Relaxed structures: Fm-3m SrSe(100) on Pnma SrCaSn(001)

7 cells of SrSe(100) on 3 of SrCaSn(001), with [01-3] along [1-10]; the film is strained by −0.1% and −4.9% in the plane and +0.9% along its normal. The learned potential PET-MAD placed the film on the substrate, for up to three pairs of terminations. DFT then relaxed up to 6 Å on each side of the interface, with the rest of the substrate held and the rest of the film rigid, and the same atoms of each slab alone.

The interface (30 Ca, 42 Se, 30 Sn and 72 Sr atoms), relaxed in r2SCAN+rVV10:
174
Lattice="5.1412 8.4172 0 -10.2823 8.4172 0 0 0 56" pbc="T T F"
Sr -1.285 3.979 7.556
Sr -6.426 12.396 7.556
Sr -1.285 12.396 7.556
Sn -8.996 10.487 8.287
Sn -3.855 10.487 8.287
Sn 1.286 10.487 8.287
Ca -3.862 7.352 8.387
Ca 1.279 7.352 8.387
Ca -3.862 15.769 8.387
Ca -1.285 1.185 9.852
Ca -6.427 9.602 9.852
Ca -1.285 9.602 9.852
Sn -6.43 6.388 10.121
Sn -1.289 6.388 10.121
Sn 3.852 6.388 10.121
Sr -3.856 4.063 10.939
Sr 1.285 4.063 10.939
Sr -3.856 12.48 10.939
Sr -8.996 8.272 12.192
Sr -3.855 8.272 12.192
Sr 1.287 8.272 12.192
Sn -1.285 2.221 12.919
Sn -6.426 10.638 12.919
Sn -1.285 10.638 12.919
Ca -6.426 5.463 13.292
Ca -1.285 5.463 13.292
Ca -6.426 13.88 13.292
Ca 1.285 2.954 14.652
Ca -3.856 11.371 14.652
Ca 1.285 11.371 14.652
Sn -3.856 6.196 15.025
Sn 1.285 6.196 15.025
Sn -3.856 14.613 15.025
Sr -6.426 8.599 15.724
Sr -1.285 8.599 15.724
Sr 3.856 8.599 15.724
Sr -1.285 4.39 17.024
Sr -6.426 12.807 17.024
Sr -1.285 12.807 17.024
Sn -8.997 10.405 17.723
Sn -3.856 10.405 17.723
Sn 1.285 10.405 17.723
Ca -3.856 7.162 18.096
Ca 1.285 7.162 18.096
Ca -3.856 15.58 18.096
Ca -1.285 1.255 19.456
Ca -6.426 9.672 19.456
Ca -1.285 9.672 19.456
Sn -6.426 6.43 19.829
Sn -1.285 6.43 19.829
Sn 3.856 6.43 19.829
Sr -3.856 4.027 20.527
Sr 1.285 4.027 20.527
Sr -3.856 12.444 20.527
Sr -8.997 8.235 21.828
Sr -3.856 8.235 21.828
Sr 1.285 8.235 21.828
Sn -1.285 2.221 22.526
Sn -6.426 10.638 22.526
Sn -1.285 10.638 22.526
Ca -6.426 5.463 22.899
Ca -1.285 5.463 22.899
Ca -6.426 13.88 22.899
Ca 1.285 2.954 24.259
Ca -3.856 11.371 24.259
Ca 1.285 11.371 24.259
Sn -3.856 6.196 24.632
Sn 1.285 6.196 24.632
Sn -3.856 14.613 24.632
Sr -6.424 8.58 25.317
Sr -1.293 8.55 25.398
Sr 3.87 8.583 25.368
Sr -6.435 12.776 26.525
Sr -1.257 4.362 26.557
Sr -1.284 12.784 26.605
Sn -9.029 10.43 27.377
Sn -3.881 10.438 27.409
Sn 1.326 10.404 27.418
Ca -3.912 7.301 27.71
Ca 1.314 7.289 27.668
Ca -3.812 15.661 27.658
Sn -1.283 6.43 29.134
Ca -6.513 9.66 29.185
Sn -6.4 14.745 29.174
Ca -1.148 0.995 29.308
Sn -6.44 6.363 29.348
Ca -1.318 9.563 29.282
Sr -3.691 4.314 29.707
Sr -3.834 12.8 29.799
Sr 1.338 4.467 29.852
Se -7.338 10.949 32.041
Sr -8.027 7.818 32.323
Sr -2.137 6.773 32.443
Se -1.466 9.873 32.358
Se -2.967 3.679 32.632
Se 4.441 8.683 32.596
Sr 1.443 9.04 32.59
Sr -6.552 14.095 32.569
Se 0.784 6.013 32.79
Sr -4.436 10.279 32.849
Sr -0.762 12.909 32.759
Se -3.718 13.259 32.829
Se -5.065 7.404 32.909
Sr -0.01 3.115 32.955
Sr -2.945 3.76 35.815
Sr 0.748 6.155 35.849
Se -2.174 6.753 35.797
Se -8.072 7.976 35.753
Sr 4.416 8.522 35.789
Se 1.474 9.158 35.756
Sr -1.458 9.739 35.784
Sr -7.33 10.944 35.848
Se -6.604 13.941 35.802
Se 0.012 3.122 35.91
Sr -5.129 7.341 35.882
Se -4.398 10.373 35.874
Se -0.738 12.738 35.853
Sr -3.667 13.396 35.875
Sr 0.01 3.139 38.973
Se -2.928 3.741 38.973
Se 0.744 6.146 38.973
Sr -2.194 6.747 38.973
Se -5.131 7.348 38.973
Sr -8.069 7.949 38.973
Se 4.417 8.55 38.973
Sr 1.479 9.152 38.973
Se -1.459 9.753 38.973
Sr -4.397 10.354 38.973
Se -7.335 10.955 38.973
Sr -0.725 12.759 38.973
Se -3.663 13.36 38.973
Sr -6.6 13.961 38.973
Se 0.01 3.139 42.127
Sr -2.928 3.741 42.127
Sr 0.744 6.146 42.127
Se -2.194 6.747 42.127
Sr -5.131 7.348 42.127
Se -8.069 7.949 42.127
Sr 4.417 8.55 42.127
Se 1.479 9.152 42.127
Sr -1.459 9.753 42.127
Se -4.397 10.354 42.127
Sr -7.335 10.955 42.127
Se -0.725 12.759 42.127
Sr -3.663 13.36 42.127
Se -6.6 13.961 42.127
Sr 0.014 3.143 45.283
Se -2.924 3.742 45.256
Se 0.748 6.147 45.256
Sr -2.189 6.75 45.283
Se -5.128 7.35 45.256
Sr -8.065 7.953 45.283
Se 4.42 8.552 45.256
Sr 1.483 9.155 45.283
Se -1.455 9.755 45.256
Sr -4.392 10.358 45.283
Se -7.331 10.957 45.256
Sr -0.72 12.762 45.283
Se -3.659 13.362 45.256
Sr -6.596 13.965 45.283
Sr -2.924 3.743 48.343
Sr 0.748 6.147 48.343
Sr -5.128 7.35 48.343
Sr 4.42 8.552 48.343
Sr -1.455 9.755 48.343
Sr -7.331 10.957 48.343
Sr -3.659 13.362 48.343
Se 0.014 3.142 48.431
Se -2.189 6.749 48.431
Se -8.065 7.951 48.431
Se 1.483 9.154 48.431
Se -4.393 10.356 48.431
Se -0.721 12.761 48.431
Se -6.596 13.964 48.431

The strained slab of Fm-3m SrSe(100) alone (42 Se and 42 Sr atoms), relaxed in r2SCAN+rVV10:
84
Lattice="5.1412 8.4172 0 -10.2823 8.4172 0 0 0 28.8" pbc="T T F"
Se -2.926 3.735 6.525
Se 0.747 6.139 6.523
Se -5.128 7.342 6.522
Se 4.42 8.545 6.522
Se -1.455 9.746 6.522
Se -7.333 10.949 6.52
Se -3.658 13.354 6.521
Sr 0.013 3.133 6.607
Sr -2.192 6.74 6.608
Sr -8.065 7.943 6.606
Sr 1.482 9.145 6.609
Sr -4.393 10.349 6.607
Sr -0.721 12.753 6.606
Sr -6.597 13.956 6.607
Se 0.012 3.132 9.692
Sr -2.926 3.733 9.667
Sr 0.746 6.138 9.665
Se -2.192 6.739 9.693
Sr -5.129 7.34 9.665
Se -8.067 7.942 9.691
Sr 4.419 8.543 9.663
Se 1.48 9.144 9.694
Sr -1.457 9.746 9.665
Se -4.395 10.347 9.693
Sr -7.332 10.948 9.664
Se -0.724 12.752 9.692
Sr -3.66 13.353 9.665
Se -6.598 13.955 9.692
Sr 0.01 3.131 12.821
Se -2.928 3.732 12.821
Se 0.744 6.137 12.821
Sr -2.193 6.738 12.821
Se -5.131 7.339 12.821
Sr -8.069 7.941 12.821
Se 4.417 8.542 12.821
Sr 1.479 9.143 12.821
Se -1.459 9.744 12.821
Sr -4.397 10.346 12.821
Se -7.335 10.947 12.821
Sr -0.725 12.75 12.821
Se -3.662 13.352 12.821
Sr -6.6 13.953 12.821
Se 0.01 3.131 15.975
Sr -2.928 3.732 15.975
Sr 0.744 6.137 15.975
Se -2.193 6.738 15.975
Sr -5.131 7.339 15.975
Se -8.069 7.941 15.975
Sr 4.417 8.542 15.975
Se 1.479 9.143 15.975
Sr -1.459 9.744 15.975
Se -4.397 10.346 15.975
Sr -7.335 10.947 15.975
Se -0.725 12.75 15.975
Sr -3.662 13.352 15.975
Se -6.6 13.953 15.975
Sr 0.014 3.134 19.131
Se -2.924 3.734 19.105
Se 0.748 6.139 19.105
Sr -2.189 6.742 19.131
Se -5.128 7.341 19.105
Sr -8.065 7.944 19.131
Se 4.42 8.543 19.105
Sr 1.483 9.147 19.131
Se -1.455 9.746 19.105
Sr -4.392 10.349 19.131
Se -7.331 10.948 19.105
Sr -0.72 12.754 19.131
Se -3.659 13.353 19.105
Sr -6.596 13.956 19.131
Sr -2.924 3.734 22.192
Sr 0.748 6.139 22.192
Sr -5.127 7.341 22.192
Sr 4.42 8.544 22.192
Sr -1.455 9.746 22.192
Sr -7.331 10.949 22.192
Sr -3.659 13.354 22.192
Se 0.014 3.133 22.28
Se -2.189 6.74 22.28
Se -8.065 7.943 22.28
Se 1.483 9.145 22.28
Se -4.393 10.348 22.28
Se -0.721 12.753 22.28
Se -6.596 13.955 22.28
